Relaxed point defects in Hf3Bi4S12 (C2/m)

Each is one defect in a periodic cell, named by the atoms that it adds and removes. Nearby atoms may have rearranged, and its site needn't be the most stable one. Unless it was free, the lattice is the bulk crystal's, which may come from another functional.

One S vacancy (Bi16Hf12S47), relaxed in HSE06+D3(BJ):
75
Lattice="-4.2977 0 -11.5856 13.069 0 -0.0643 -6.5345 -11.8866 0.0321" pbc="T T T"
Hf -1 -5.971 -11.582
Hf -7.534 -5.915 -11.55
S 0.175 -4.183 -10.266
S 6.737 -4.207 -10.262
S 3.283 -10.142 -10.226
S -6.359 -7.704 -10.234
S 0.203 -7.679 -10.23
S -3.133 -6.021 -10.169
S 3.402 -5.865 -10.201
S -3.251 -1.744 -10.194
S 3.42 -1.74 -10.159
S 0.102 0 -10.218
S -3.114 -10.146 -10.126
S 6.698 0 -10.014
Hf -1.91 0 -8.921
Hf 1.182 -5.921 -8.679
Bi 4.358 -7.874 -8.556
Hf -5.352 -5.965 -8.647
Bi -1.985 -7.942 -8.474
Bi -2.177 -4.013 -8.523
Bi 4.549 -3.945 -8.506
Bi 1.133 -2.006 -8.466
Hf 4.365 0 -8.54
Bi -5.402 -9.88 -8.434
Bi 1.299 -10.239 -8.201
Bi 7.834 -1.647 -8.233
S -7.823 -10.158 -7.215
S -4.351 -7.788 -7.171
S 2.148 -7.673 -7.191
S 5.692 -5.986 -7.209
S -0.843 -5.9 -7.177
S -4.386 -4.213 -7.159
S 2.184 -4.098 -7.203
S -1.288 -1.729 -7.247
S -1.129 -10.12 -7.074
S 5.405 -1.766 -7.106
S 2.317 0 -7.125
S 9.821 -1.766 -4.569
S 3.287 -10.121 -4.537
S 6.644 -7.756 -4.514
S 0.112 -7.723 -4.462
S -3.426 -6 -4.457
S 3.109 -5.886 -4.49
S 6.646 -4.164 -4.494
S 0.109 -4.131 -4.482
S -0.152 0 -4.463
S -3.183 -10.096 -4.377
S 3.352 -1.79 -4.409
S 6.339 0 -4.445
Bi 4.32 -7.895 -3.218
Bi -2.214 -3.991 -3.186
Bi 7.592 -1.985 -3.165
Bi -5.47 -9.904 -3.065
Bi 1.057 -9.901 -3.133
Bi -2.179 -7.898 -3.084
Bi 4.355 -3.988 -3.116
Bi 1.064 -1.982 -3.097
Hf 10.885 0 -3.097
Hf 7.612 -5.969 -3.006
Hf 1.077 -5.918 -2.974
Hf 4.324 0 -2.914
S 5.407 -6.006 -1.518
S -1.127 -5.881 -1.486
S 8.627 -4.206 -1.466
S 8.682 0 -1.478
S 5.258 -10.153 -1.438
S -4.443 -7.697 -1.367
S 2.092 -7.681 -1.434
S 2.092 -4.189 -1.399
S -1.276 -1.733 -1.406
S 5.357 -1.737 -1.356
S 2.101 0 -1.42
S -1.177 -10.15 -1.324
Hf 6.661 0 -0.078
Hf 13.011 0 -0.086
